Relaxed crystal structures

CaYGaO4 (Pnma), relaxed in HSEsol:
{"group": "Pnma", "cell": {"a": 11.267, "b": 6.503, "c": 5.239}, "sites": [["Ca", "4a", 0, 0, 0], ["Y", "4c", 0.2777, 0.25, 0.9978], ["Ga", "4c", 0.0969, 0.25, 0.4416], ["O", "4c", 0.1009, 0.25, 0.7838], ["O", "4c", 0.4477, 0.25, 0.2063], ["O", "8d", 0.17, 0.0322, 0.2714]]}

CaLaMgGaO5 (P212121), relaxed in HSE06:
{"group": "P2_12_12_1", "cell": {"a": 5.479, "b": 15.239, "c": 5.652}, "sites": [["La", "4a", 0.4868, 0.1021, 0.2694], ["Ca", "4a", 0.4714, 0.3897, 0.2708], ["Mg", "4a", 0.0005, -0.0004, 0.2529], ["Ga", "4a", 0.9603, 0.2494, 0.1865], ["O", "4a", 0.2771, 0.9834, 0.4748], ["O", "4a", 0.2726, 0.5108, 0.4757], ["O", "4a", 0.0262, 0.1457, 0.3296], ["O", "4a", 0.0413, 0.3535, 0.3199], ["O", "4a", 0.6193, 0.2526, 0.1139]]}

CaInGaO4 (Pnma), relaxed in HSE06:
{"group": "Pnma", "cell": {"a": 10.926, "b": 6.435, "c": 5.259}, "sites": [["Ca", "4a", 0, 0, 0], ["In", "4c", 0.2779, 0.25, 0.9958], ["Ga", "4c", 0.1027, 0.25, 0.4496], ["O", "4c", 0.1056, 0.25, 0.792], ["O", "4c", 0.4454, 0.25, 0.194], ["O", "8d", 0.1743, 0.0295, 0.273]]}

CaScGaO4 (Pnma), relaxed in HSE06:
{"group": "Pnma", "cell": {"a": 10.867, "b": 6.32, "c": 5.196}, "sites": [["Ca", "4a", 0, 0, 0], ["Sc", "4c", 0.2775, 0.25, 0.9985], ["Ga", "4c", 0.1045, 0.25, 0.4506], ["O", "4c", 0.1094, 0.25, 0.7963], ["O", "4c", 0.4448, 0.25, 0.1851], ["O", "8d", 0.1779, 0.0258, 0.2732]]}

CaLuGaO4 (Pnma), relaxed in HSE06:
{"group": "Pnma", "cell": {"a": 11.234, "b": 6.486, "c": 5.266}, "sites": [["Ca", "4a", 0, 0, 0], ["Lu", "4c", 0.2773, 0.25, 0.9991], ["Ga", "4c", 0.0989, 0.25, 0.4442], ["O", "4c", 0.103, 0.25, 0.7864], ["O", "4c", 0.4473, 0.25, 0.2009], ["O", "8d", 0.1724, 0.0308, 0.2725]]}

CaYGaO4 (Pnma), relaxed in HSE06:
{"group": "Pnma", "cell": {"a": 11.591, "b": 5.307, "c": 5.479}, "sites": [["Ga", "4c", 0.2475, 0.25, -0.0016], ["Y", "4c", 0.6087, 0.25, 0.0207], ["Ca", "4c", 0.8956, 0.25, 0.9854], ["O", "8d", 0.2752, 0.5036, 0.2439], ["O", "4c", 0.4268, 0.25, 0.9357], ["O", "4c", 0.0815, 0.25, 0.084]]}

CaYGaO4 (Pnma), relaxed in HSE06:
{"group": "Pnma", "cell": {"a": 11.339, "b": 6.811, "c": 5.252}, "sites": [["Y", "4a", 0, 0, 0], ["Ca", "4c", 0.2794, 0.25, 0.9898], ["Ga", "4c", 0.0952, 0.25, 0.429], ["O", "4c", 0.084, 0.25, 0.7747], ["O", "4c", 0.4456, 0.25, 0.2438], ["O", "8d", 0.1576, 0.0327, 0.2646]]}
